Relaxed structures from a DFT study of interstitial H in amorphous In-Zn oxide (In:Zn = 2:1)

They can include metastable forms and reference structures, such as a clean host or a free molecule. Learned potentials proposed many of the starting structures, and made any amorphous part.

A periodic cell (HIn48O96Zn24, charge +1), relaxed in r2SCAN:
169
Lattice="13.0295 0 0 0 13.0295 0 0 0 13.0295" pbc="T T T"
In 9.059 6.264 0.044
In 7.149 11.329 0.005
O 0.424 11.827 0.081
O 0.182 2.308 0.225
O 10.978 5.314 0.292
O 6.999 6.145 0.576
O 0.383 6.733 0.598
In 2.188 2.254 0.714
O 8.916 2.944 0.839
Zn 1.683 5.27 0.778
O 10.162 7.961 0.813
O 3.196 6.584 0.905
O 4.309 1.97 0.958
O 8.133 9.73 1.003
In 12.373 10.33 0.997
O 5.362 10.165 1.136
Zn 2.108 11.905 1.073
In 12.447 0.571 1.234
Zn 4.817 0.08 1.332
In 6.527 8.23 1.271
In 8.06 1.161 1.383
In 1.768 8.238 1.43
In 10.679 3.767 1.688
In 7.243 4.308 1.674
O 6.763 12.516 1.732
In 11.688 6.808 1.802
O 1.541 0.599 1.917
O 2.342 3.958 1.984
O 11.493 11.863 2.031
O 2.26 10.263 2.227
O 9.059 5.192 2.302
O 12.792 8.799 2.287
O 11.394 1.97 2.473
Zn 9.29 9.001 2.487
O 6.691 2.357 2.556
Zn 4.728 2.868 2.627
O 5.455 4.749 2.842
In 3.939 6.304 2.8
O 11.958 4.985 2.906
O 5.055 8.076 3.022
In 4.381 10.3 2.955
O 4.162 12.423 2.985
O 7.789 7.877 3.064
O 8.933 0.392 3.23
O 2.124 7.321 3.346
O 10.556 7.713 3.463
In 7.555 11.708 3.54
Zn 2.64 0.436 3.571
Zn 10.494 11.907 3.598
O 3.408 2.225 3.945
Zn 2.264 3.781 3.888
In 9.012 6.331 4.019
O 9.244 10.476 3.969
Zn 1.665 10.73 4.065
In 10.491 1.718 4.314
O 6.138 10.394 4.297
In 12.21 8.606 4.376
In 7.284 1.796 4.494
O 8.894 3.021 4.652
O 3.558 5.36 4.672
In 6.443 8.296 4.663
O 1.475 12.513 4.804
O 3.526 10.469 4.902
In 12.132 4.744 4.95
O 11.264 12.953 5.031
In 5.558 4.922 5.063
O 7.151 6.231 5.127
In 1.77 6.459 5.206
O 6.921 12.918 5.2
O 12.736 6.776 5.29
O 0.766 9.554 5.304
O 1.219 4.344 5.415
O 5.846 2.929 5.494
O 10.206 5.611 5.633
Zn 5.157 11.705 5.562
Zn 0.005 0.402 5.661
Zn 4.17 1.893 5.665
O 11.437 2.973 5.759
Zn 9.286 9.753 5.927
O 11.112 9.128 6.129
O 4.083 0.106 6.285
O 7.773 8.552 6.306
In 3.073 9.16 6.364
In 9.538 3.712 6.565
Zn 2.393 12.318 6.581
O 1.092 1.591 6.742
O 4.986 8.306 6.707
In 11.269 7.038 7.025
O 2.335 7.329 7.028
Zn 10.649 12.509 6.956
O 9.358 0.997 7.068
O 5.404 5.445 7.179
In 1.963 3.498 7.285
O 7.751 4.327 7.318
In 7.504 6.404 7.314
In 12.907 10.1 7.26
O 9.157 11.217 7.253
O 12.559 12.201 7.345
In 7.586 12.78 7.266
Zn 6.454 9.473 7.412
O 5.871 11.336 7.45
O 3.882 2.704 7.486
O 2.03 10.557 7.46
O 12.667 5.432 7.711
In 5.951 3.39 7.755
O 6.362 1.327 7.96
O 9.447 6.81 8.015
Zn 4.357 0.788 8.183
In 4.128 6.719 8.16
O 12.638 8.213 8.171
O 10.168 3.625 8.546
Zn 0.987 6.653 8.517
In 0.646 0.734 8.618
O 2.629 5.225 8.669
Zn 10.045 1.542 8.757
In 12.207 3.772 8.805
O 2.589 12.942 8.75
O 1.175 3.009 9.222
O 7.095 9.625 9.23
O 11.915 1.65 9.274
In 9.05 10.786 9.414
Zn 2.101 10.897 9.351
O 6.853 6.606 9.486
O 7.651 12.438 9.468
In 5.691 11.389 9.634
O 0.249 10.463 9.739
O 6.111 3.264 9.875
O 4.143 7.834 9.918
O 10.621 12.21 9.892
In 9.268 7.069 10.012
O 10.101 9.111 9.987
O 5.011 0.363 10.14
In 6.911 1.336 10.112
In 12.239 8.641 10.257
O 8.97 1.91 10.392
O 0.877 7.208 10.431
O 3.623 10.955 10.431
Zn 9.739 3.737 10.524
In 2.605 4.085 10.469
In 6.294 8.351 10.676
O 0.844 0.323 10.772
O 11.717 3.896 10.897
In 6.622 4.971 10.879
O 11.177 6.92 10.918
Zn 2.51 8.018 10.943
In 3.059 0.127 10.98
In 12.371 11.805 11.144
O 8.705 5.193 11.184
In 12.573 1.992 11.339
In 9.474 0.115 11.436
O 4.49 4.833 11.485
O 6.009 10.498 11.513
O 3.061 2.253 11.592
O 8.226 7.865 11.685
O 8.85 11.142 11.746
In 12.568 5.7 11.812
O 1.358 4.662 11.989
O 11.701 9.901 12.115
O 11.329 0.49 12.319
Zn 4.78 2.901 12.282
In 9.64 9.319 12.286
O 7.598 0.486 12.407
In 4.119 10.167 12.43
H 7.39 2.937 12.548
Zn 4.421 6.41 12.503
O 5.304 8.062 12.493
O 6.604 3.505 12.648
O 2.368 9.043 12.564
O 3.62 12.293 12.91

A periodic cell (HIn48O96Zn24, charge +1), relaxed in HSE06:
169
Lattice="13.0295 0 0 0 13.0295 0 0 0 13.0295" pbc="T T T"
In 7.167 11.327 0.011
O 0.417 11.821 0.086
O 0.21 2.28 0.202
O 10.941 5.313 0.296
O 7.076 6.168 0.635
O 0.367 6.728 0.597
In 2.193 2.231 0.726
Zn 1.675 5.262 0.77
O 10.15 7.955 0.795
O 8.886 2.956 0.851
O 3.193 6.57 0.909
O 4.307 1.967 0.958
O 8.127 9.716 0.984
In 12.361 10.342 1
O 5.347 10.135 1.145
Zn 2.102 11.893 1.081
In 12.445 0.581 1.23
Zn 4.811 0.066 1.333
In 6.537 8.23 1.275
In 8.054 1.165 1.402
In 1.758 8.229 1.432
In 10.639 3.784 1.711
In 7.256 4.318 1.69
O 6.756 12.501 1.741
In 11.672 6.81 1.782
O 1.529 0.593 1.919
O 2.314 3.936 1.972
O 11.507 11.877 2.033
O 2.265 10.243 2.232
O 12.784 8.804 2.268
O 9.051 5.123 2.41
O 11.374 1.983 2.457
Zn 9.288 9.005 2.478
O 6.695 2.358 2.575
Zn 4.734 2.87 2.626
O 5.455 4.756 2.832
In 3.947 6.319 2.794
O 11.956 4.997 2.891
O 5.075 8.065 3.037
In 4.378 10.29 2.958
O 4.132 12.398 2.97
O 7.801 7.888 3.078
O 8.928 0.393 3.221
O 2.125 7.309 3.337
O 10.561 7.706 3.442
In 7.548 11.718 3.544
Zn 2.632 0.434 3.57
Zn 10.476 11.938 3.581
O 3.409 2.223 3.944
Zn 2.273 3.784 3.882
In 9.012 6.351 4.032
O 9.233 10.495 3.956
Zn 1.683 10.71 4.079
In 10.507 1.733 4.312
O 6.136 10.399 4.292
In 12.206 8.579 4.362
In 7.28 1.794 4.505
O 3.566 5.369 4.65
O 8.898 2.966 4.712
In 6.467 8.311 4.652
O 1.488 12.501 4.814
In 12.138 4.766 4.925
O 3.536 10.418 4.913
O 11.258 12.972 5.026
In 5.558 4.936 5.052
O 7.141 6.246 5.13
In 1.783 6.461 5.199
O 6.935 12.92 5.203
O 12.753 6.771 5.291
O 0.717 9.567 5.283
O 1.231 4.354 5.425
O 5.846 2.948 5.475
O 10.216 5.632 5.63
Zn 5.166 11.693 5.575
Zn 0.01 0.371 5.666
Zn 4.183 1.886 5.656
O 11.437 3.013 5.728
Zn 9.283 9.748 5.924
O 11.097 9.091 6.104
O 4.088 0.098 6.279
O 7.755 8.558 6.306
In 3.114 9.159 6.417
In 9.557 3.749 6.563
Zn 2.397 12.315 6.59
O 1.072 1.589 6.756
O 4.983 8.303 6.792
Zn 10.645 12.488 6.949
In 11.264 7.044 7.027
O 2.345 7.325 7.013
O 9.362 0.95 7.108
O 5.395 5.44 7.17
In 12.91 10.088 7.218
In 1.967 3.485 7.28
O 7.756 4.337 7.299
In 7.489 6.401 7.313
O 9.153 11.193 7.271
O 12.557 12.171 7.345
In 7.593 12.763 7.268
Zn 6.462 9.474 7.441
O 3.884 2.705 7.466
O 2.024 10.542 7.459
O 5.88 11.34 7.468
In 5.959 3.392 7.72
O 12.63 5.456 7.752
O 6.373 1.331 7.925
O 9.433 6.815 8.007
Zn 4.361 0.79 8.171
In 4.129 6.702 8.18
O 12.619 8.243 8.161
O 10.179 3.607 8.535
Zn 0.98 6.664 8.509
In 0.644 0.74 8.624
O 2.633 5.216 8.67
O 2.581 12.948 8.746
Zn 10.055 1.535 8.772
In 12.207 3.78 8.821
O 1.172 3.027 9.204
O 11.929 1.657 9.286
O 7.087 9.637 9.263
Zn 2.094 10.92 9.349
In 9.056 10.795 9.429
O 6.819 6.606 9.47
O 7.646 12.44 9.47
In 5.7 11.396 9.657
O 6.135 3.265 9.829
O 0.263 10.462 9.793
O 4.135 7.809 9.938
O 10.623 12.209 9.92
In 6.92 1.345 10.044
In 9.289 7.082 9.992
O 10.11 9.118 9.976
O 5.021 0.374 10.126
In 12.236 8.657 10.249
O 8.958 1.895 10.402
O 0.862 7.238 10.413
O 3.63 10.972 10.43
Zn 9.732 3.729 10.514
In 2.592 4.087 10.466
In 6.292 8.342 10.675
O 0.85 0.322 10.765
In 6.617 4.961 10.832
O 11.715 3.891 10.903
O 11.178 6.933 10.924
Zn 2.489 8.036 10.941
In 3.071 0.136 10.975
O 8.693 5.201 11.142
In 12.378 11.804 11.158
In 12.566 1.98 11.34
In 9.478 0.107 11.453
O 4.496 4.838 11.461
O 6.002 10.514 11.537
O 3.06 2.26 11.588
O 8.243 7.862 11.647
O 8.848 11.127 11.735
In 12.55 5.705 11.813
O 1.348 4.702 11.961
O 11.684 9.91 12.131
O 11.332 0.492 12.321
Zn 4.772 2.924 12.296
In 9.64 9.314 12.273
In 4.125 10.181 12.435
O 7.655 0.451 12.466
Zn 4.396 6.418 12.487
O 5.349 8.031 12.493
H 7.391 2.984 12.57
O 6.6 3.543 12.637
O 2.407 9.029 12.585
O 3.607 12.294 12.902
In 9.063 6.277 13.017

A periodic cell (HIn48O96Zn24, charge -1), relaxed in r2SCAN:
169
Lattice="13.0295 0 0 0 13.0295 0 0 0 13.0295" pbc="T T T"
In 9.032 6.326 0.105
O 0.391 11.785 0.106
O 0.137 2.245 0.255
O 9.426 2.706 0.322
O 10.971 5.367 0.327
O 0.413 6.755 0.597
Zn 1.748 5.285 0.736
In 7.661 1.658 0.753
In 2.148 2.216 0.757
O 7.004 6.375 0.761
O 10.189 8.022 0.818
O 3.238 6.608 0.9
O 8.142 9.806 1.017
In 12.294 10.307 0.999
O 4.282 1.93 1.056
Zn 2.075 11.873 1.065
In 12.391 0.53 1.247
O 5.397 10.319 1.174
Zn 4.82 0.029 1.335
In 6.511 8.384 1.294
In 1.783 8.264 1.419
O 6.854 12.763 1.606
In 10.73 3.711 1.655
In 7.016 4.521 1.669
In 11.723 6.827 1.798
O 1.524 0.549 1.948
O 2.291 3.95 1.986
O 11.466 11.833 2.076
O 8.993 5.038 2.217
O 12.813 8.813 2.295
O 2.297 10.274 2.262
O 11.473 1.97 2.535
O 6.781 2.507 2.488
Zn 9.316 9.047 2.491
Zn 4.746 2.834 2.696
In 3.928 6.381 2.83
O 5.338 4.771 2.89
O 11.943 4.985 2.878
O 5.067 8.144 3.037
In 4.396 10.341 2.989
O 7.84 7.9 3.067
O 4.235 12.469 3.056
O 8.973 0.415 3.431
O 2.104 7.346 3.353
O 10.575 7.69 3.441
In 7.568 11.83 3.451
Zn 2.653 0.434 3.582
Zn 10.468 11.952 3.66
Zn 2.285 3.816 3.892
In 9.017 6.28 3.931
O 9.228 10.491 3.945
O 3.387 2.234 3.978
Zn 1.694 10.732 4.104
O 6.202 10.449 4.24
In 10.517 1.697 4.346
In 7.396 1.8 4.38
In 12.219 8.61 4.371
O 8.956 3.089 4.59
In 6.507 8.35 4.646
O 3.568 5.424 4.707
O 1.508 12.514 4.841
In 12.164 4.726 4.908
O 3.568 10.473 4.936
In 5.568 4.922 5.11
O 7.145 6.262 5.076
O 11.316 12.939 5.091
In 1.782 6.484 5.235
O 6.875 12.968 5.182
O 12.749 6.77 5.282
O 0.788 9.537 5.308
O 5.877 2.901 5.387
O 1.238 4.365 5.423
O 10.235 5.633 5.544
Zn 5.196 11.752 5.547
Zn 0.033 0.422 5.678
Zn 4.217 1.891 5.673
O 11.49 2.97 5.729
Zn 9.311 9.788 5.883
O 11.137 9.147 6.112
O 4.091 0.116 6.316
O 7.804 8.58 6.301
In 3.13 9.171 6.41
In 9.572 3.776 6.489
Zn 2.396 12.348 6.639
O 5.014 8.292 6.738
O 1.099 1.61 6.77
In 11.329 7.018 7.007
O 9.375 1.009 7.08
O 7.716 4.347 7.124
O 2.352 7.343 7.056
Zn 10.678 12.548 7.056
O 5.382 5.42 7.194
O 9.173 11.222 7.228
In 7.602 12.805 7.234
In 1.929 3.516 7.333
In 7.578 6.436 7.268
In 12.928 10.102 7.255
Zn 6.475 9.461 7.431
O 5.9 11.327 7.434
O 12.593 12.2 7.381
O 3.886 2.727 7.479
O 2.048 10.552 7.471
In 5.984 3.399 7.751
O 12.703 5.408 7.758
O 6.385 1.351 7.966
O 9.541 6.806 7.967
Zn 4.347 0.815 8.191
In 4.12 6.68 8.175
O 12.676 8.21 8.152
O 10.131 3.737 8.446
In 0.594 0.761 8.637
Zn 1.01 6.63 8.56
Zn 9.939 1.8 8.729
O 2.606 5.202 8.697
O 2.544 12.95 8.741
In 12.091 3.835 8.941
O 11.845 1.661 9.295
O 1.106 3.017 9.278
O 7.087 6.635 9.342
O 7.066 9.61 9.265
In 9.043 10.728 9.358
Zn 2.097 10.914 9.36
O 7.687 12.431 9.421
In 5.72 11.384 9.632
O 0.265 10.425 9.742
O 10.655 12.089 9.834
O 6.132 3.276 9.871
O 4.171 7.776 9.942
In 9.264 6.932 9.989
O 10.079 9.053 9.983
O 4.978 0.353 10.079
In 6.893 1.33 10.129
In 12.233 8.609 10.229
O 8.98 1.931 10.419
O 3.63 10.949 10.428
In 2.542 4.034 10.532
O 0.91 7.225 10.451
In 6.322 8.23 10.681
O 0.831 0.28 10.769
O 11.213 6.852 10.823
In 3.059 0.118 10.989
O 11.641 3.819 11.038
In 6.705 4.848 10.986
Zn 2.534 8.043 10.97
In 12.373 11.754 11.137
In 9.499 0.086 11.3
O 8.772 5.146 11.332
In 12.573 1.935 11.353
Zn 9.709 3.454 11.492
O 6.037 10.553 11.523
O 4.217 4.714 11.626
H 6.075 6.342 11.589
O 3.008 2.168 11.687
O 8.257 7.844 11.692
O 8.879 11.171 11.76
In 12.53 5.681 11.851
O 1.247 4.596 12.029
O 7.437 0.457 12.104
O 11.706 9.853 12.098
In 9.632 9.323 12.239
O 11.333 0.387 12.271
In 4.16 10.18 12.43
Zn 4.718 2.994 12.463
Zn 4.482 6.427 12.461
O 5.235 8.204 12.534
O 2.361 9.096 12.573
O 6.6 3.442 12.856
O 3.6 12.278 12.927
In 7.173 11.408 13.019

A periodic cell (HIn48O96Zn24, charge -1), relaxed in HSE06:
169
Lattice="13.0295 0 0 0 13.0295 0 0 0 13.0295" pbc="T T T"
In 9.048 6.345 0.061
O 0.384 11.782 0.112
O 0.166 2.216 0.232
O 9.407 2.72 0.33
O 10.951 5.369 0.327
O 0.405 6.753 0.6
In 7.646 1.673 0.746
Zn 1.75 5.281 0.725
In 2.156 2.193 0.765
O 7.077 6.388 0.781
O 10.191 8.026 0.798
O 3.246 6.603 0.894
O 8.129 9.79 0.997
In 12.288 10.316 0.999
O 4.285 1.925 1.052
Zn 2.07 11.856 1.073
In 12.396 0.535 1.242
O 5.381 10.29 1.183
Zn 4.811 0.015 1.336
In 6.517 8.38 1.268
In 1.779 8.256 1.427
O 6.856 12.754 1.605
In 10.698 3.724 1.666
In 7.028 4.532 1.666
In 11.717 6.829 1.779
O 1.523 0.543 1.951
O 2.275 3.932 1.972
O 11.476 11.844 2.07
O 8.985 4.995 2.269
O 12.809 8.82 2.28
O 2.308 10.256 2.275
O 11.454 1.977 2.509
O 6.794 2.507 2.487
Zn 9.321 9.05 2.47
Zn 4.76 2.839 2.686
In 3.946 6.39 2.815
O 5.353 4.781 2.879
O 11.926 4.995 2.869
O 5.103 8.129 3.042
In 4.398 10.325 2.995
O 7.875 7.885 3.05
O 4.225 12.441 3.053
O 2.12 7.333 3.343
O 8.968 0.418 3.438
O 10.585 7.678 3.415
In 7.563 11.847 3.458
Zn 2.659 0.434 3.583
Zn 10.455 11.971 3.64
Zn 2.306 3.815 3.886
In 9.03 6.276 3.923
O 9.214 10.502 3.929
O 3.406 2.233 3.978
Zn 1.721 10.712 4.127
O 6.21 10.452 4.23
In 10.528 1.709 4.331
In 7.4 1.802 4.377
In 12.21 8.585 4.357
O 8.961 3.056 4.625
In 6.576 8.368 4.59
O 3.583 5.432 4.683
In 12.174 4.743 4.889
O 1.532 12.504 4.851
O 3.59 10.401 4.955
In 5.572 4.936 5.11
O 7.141 6.279 5.073
O 11.313 12.958 5.077
In 1.798 6.481 5.224
O 6.881 12.977 5.185
O 12.766 6.764 5.279
O 0.727 9.562 5.286
O 5.894 2.921 5.375
O 1.254 4.371 5.427
O 10.242 5.646 5.532
Zn 5.205 11.742 5.559
Zn 0.042 0.39 5.676
Zn 4.251 1.887 5.668
O 11.492 3 5.69
Zn 9.299 9.788 5.883
O 11.111 9.111 6.083
O 4.102 0.112 6.316
O 7.761 8.594 6.297
In 9.584 3.803 6.478
In 3.159 9.172 6.486
Zn 2.403 12.359 6.654
O 1.086 1.602 6.782
In 11.319 7.026 7.003
O 2.344 7.337 7.039
O 4.966 8.292 6.951
Zn 10.665 12.537 7.029
O 9.367 0.978 7.104
O 7.725 4.364 7.115
O 5.375 5.413 7.195
In 12.919 10.097 7.214
O 9.162 11.208 7.241
In 7.597 12.805 7.244
In 1.944 3.494 7.327
In 7.563 6.438 7.268
O 12.58 12.18 7.377
O 3.9 2.73 7.466
Zn 6.468 9.462 7.471
O 2.026 10.549 7.468
O 5.91 11.336 7.451
In 6.006 3.406 7.747
O 12.655 5.436 7.789
O 6.395 1.362 7.968
O 9.526 6.818 7.955
O 12.644 8.245 8.14
Zn 4.354 0.825 8.19
In 4.103 6.654 8.207
O 10.155 3.712 8.415
Zn 0.992 6.639 8.544
In 0.587 0.758 8.638
Zn 9.948 1.79 8.733
O 2.589 5.186 8.684
O 2.535 12.957 8.741
In 12.094 3.832 8.943
O 11.859 1.662 9.303
O 1.104 3.024 9.257
O 7.094 6.643 9.339
O 7.051 9.625 9.31
In 9.042 10.748 9.369
Zn 2.077 10.938 9.358
O 7.677 12.43 9.426
In 5.719 11.394 9.652
O 0.265 10.426 9.79
O 6.179 3.281 9.861
O 10.646 12.091 9.868
In 9.268 6.949 9.972
O 4.156 7.668 10.024
O 10.071 9.072 9.979
O 4.977 0.362 10.077
In 6.902 1.326 10.125
In 12.218 8.628 10.217
O 8.986 1.917 10.423
O 0.881 7.254 10.424
O 3.627 10.947 10.42
In 2.516 4.032 10.527
In 6.325 8.202 10.67
O 0.828 0.273 10.76
O 11.199 6.88 10.841
In 3.063 0.119 10.992
O 11.651 3.814 11.033
In 6.726 4.836 10.992
Zn 2.492 8.051 10.985
In 12.369 11.756 11.151
In 9.501 0.09 11.322
In 12.571 1.923 11.35
O 8.784 5.15 11.31
Zn 9.712 3.45 11.495
O 6.021 10.609 11.55
O 4.191 4.702 11.597
H 6.122 6.305 11.645
O 2.989 2.162 11.688
O 8.27 7.848 11.667
In 12.507 5.691 11.847
O 8.88 11.184 11.786
O 1.232 4.641 12.001
O 7.445 0.473 12.111
O 11.687 9.869 12.112
In 9.628 9.331 12.225
O 11.333 0.396 12.277
Zn 4.438 6.443 12.39
In 4.168 10.18 12.43
Zn 4.7 3.009 12.462
O 5.27 8.199 12.513
O 2.388 9.088 12.6
O 6.589 3.456 12.87
O 3.587 12.27 12.922
In 7.18 11.41 13.028

A periodic cell (HIn48O96Zn24, charge +1), relaxed in r2SCAN:
169
Lattice="13.0295 0 0 0 13.0295 0 0 0 13.0295" pbc="T T T"
In 9.067 6.287 0.059
O 0.419 11.818 0.083
O 0.154 2.342 0.242
O 11.003 5.335 0.293
O 9.344 2.567 0.515
O 6.975 6.256 0.535
O 0.391 6.752 0.587
In 2.178 2.268 0.718
Zn 1.696 5.285 0.765
O 10.163 7.98 0.815
O 3.19 6.613 0.922
O 4.286 1.946 1.025
O 8.111 9.748 1.024
In 12.344 10.333 0.984
O 5.33 10.174 1.139
Zn 2.092 11.891 1.075
In 12.445 0.565 1.217
Zn 4.759 0.045 1.34
In 7.894 1.214 1.275
In 6.495 8.274 1.25
In 1.755 8.26 1.427
In 10.81 3.759 1.638
In 7.003 4.439 1.596
O 6.708 12.528 1.702
In 11.709 6.834 1.793
O 1.532 0.599 1.908
O 2.31 3.97 1.996
O 11.46 11.873 2.004
O 8.976 4.996 2.172
O 2.253 10.264 2.242
O 12.763 8.813 2.288
O 11.427 1.978 2.477
O 6.728 2.452 2.515
Zn 9.27 8.975 2.492
Zn 4.698 2.857 2.67
In 3.89 6.345 2.837
O 5.354 4.766 2.873
O 11.925 5.013 2.928
O 7.798 7.786 3.014
O 5.056 8.086 3.036
In 4.372 10.297 2.973
O 4.153 12.422 3.028
O 8.871 0.458 3.15
O 2.076 7.338 3.358
O 10.525 7.654 3.45
In 7.544 11.737 3.506
Zn 2.619 0.444 3.575
Zn 10.477 11.903 3.578
Zn 2.247 3.801 3.901
In 9.008 6.192 3.934
O 9.223 10.48 3.947
O 3.377 2.234 3.979
Zn 1.655 10.723 4.085
In 10.475 1.717 4.283
O 6.156 10.389 4.28
In 7.298 1.812 4.45
In 12.163 8.601 4.371
O 8.903 3.039 4.637
In 6.499 8.278 4.625
O 3.536 5.401 4.718
O 1.458 12.517 4.808
O 3.522 10.457 4.92
In 12.124 4.734 4.975
O 11.24 12.951 5.006
In 5.531 4.928 5.1
O 7.161 6.197 5.105
In 1.737 6.485 5.231
O 6.927 12.937 5.183
O 12.702 6.779 5.295
O 0.713 9.563 5.293
O 1.208 4.359 5.431
O 5.851 2.926 5.464
O 10.182 5.576 5.612
Zn 5.168 11.71 5.552
Zn 13.017 0.416 5.661
Zn 4.189 1.888 5.677
O 11.444 2.94 5.742
Zn 9.259 9.765 5.922
O 11.072 9.121 6.119
O 4.088 0.103 6.29
O 7.763 8.541 6.298
In 3.103 9.17 6.41
In 9.539 3.663 6.567
Zn 2.391 12.328 6.576
O 1.088 1.604 6.742
O 4.979 8.286 6.763
Zn 10.633 12.516 6.936
In 11.239 7.037 7.013
O 2.315 7.347 7.048
O 9.357 1.019 7.069
O 5.42 5.444 7.208
In 12.892 10.108 7.244
O 9.141 11.233 7.24
In 1.98 3.501 7.293
O 7.758 4.305 7.309
In 7.508 6.378 7.317
O 12.543 12.213 7.331
In 7.574 12.804 7.268
Zn 6.452 9.465 7.409
O 5.876 11.332 7.438
O 3.9 2.712 7.492
O 2.012 10.566 7.453
O 12.652 5.435 7.702
In 5.969 3.387 7.797
O 6.359 1.331 7.988
O 9.44 6.794 8.022
Zn 4.37 0.787 8.191
In 4.112 6.705 8.173
O 12.61 8.221 8.158
O 10.192 3.608 8.532
Zn 0.966 6.66 8.511
In 0.659 0.739 8.618
O 2.616 5.218 8.671
O 2.591 12.943 8.743
Zn 10.062 1.495 8.779
In 12.231 3.764 8.794
O 1.198 2.999 9.239
O 7.086 9.613 9.23
O 11.933 1.65 9.28
Zn 2.094 10.914 9.345
In 9.037 10.803 9.408
O 7.641 12.442 9.467
O 6.903 6.552 9.554
In 5.69 11.387 9.627
O 0.238 10.475 9.725
O 6.133 3.262 9.908
O 4.124 7.823 9.925
O 10.607 12.233 9.876
In 9.234 7.061 10.02
O 10.074 9.119 9.974
O 5.005 0.354 10.144
In 6.909 1.338 10.197
In 12.209 8.656 10.237
O 8.995 1.91 10.403
O 0.85 7.219 10.422
O 3.619 10.951 10.421
Zn 9.755 3.753 10.462
In 2.641 4.075 10.488
In 6.285 8.32 10.665
O 0.867 0.338 10.783
O 11.736 3.915 10.881
O 11.153 6.942 10.93
Zn 2.483 8.032 10.934
In 3.07 0.145 10.992
In 6.653 4.897 11.032
In 12.376 11.817 11.13
O 8.753 5.167 11.249
In 12.592 2.012 11.337
In 9.492 0.128 11.459
O 4.464 4.855 11.493
O 6.007 10.495 11.505
O 3.109 2.267 11.651
O 8.225 7.878 11.7
In 12.581 5.728 11.782
O 8.866 11.16 11.766
O 1.36 4.673 11.983
O 11.694 9.909 12.096
O 7.544 0.455 12.342
O 11.374 0.465 12.289
In 9.638 9.326 12.273
Zn 4.848 2.934 12.397
In 4.109 10.16 12.411
Zn 4.364 6.45 12.467
O 5.258 8.097 12.473
O 2.34 9.058 12.555
O 6.654 3.506 12.755
H 8.83 3.019 12.854
O 3.601 12.279 12.911
In 7.137 11.328 13.017
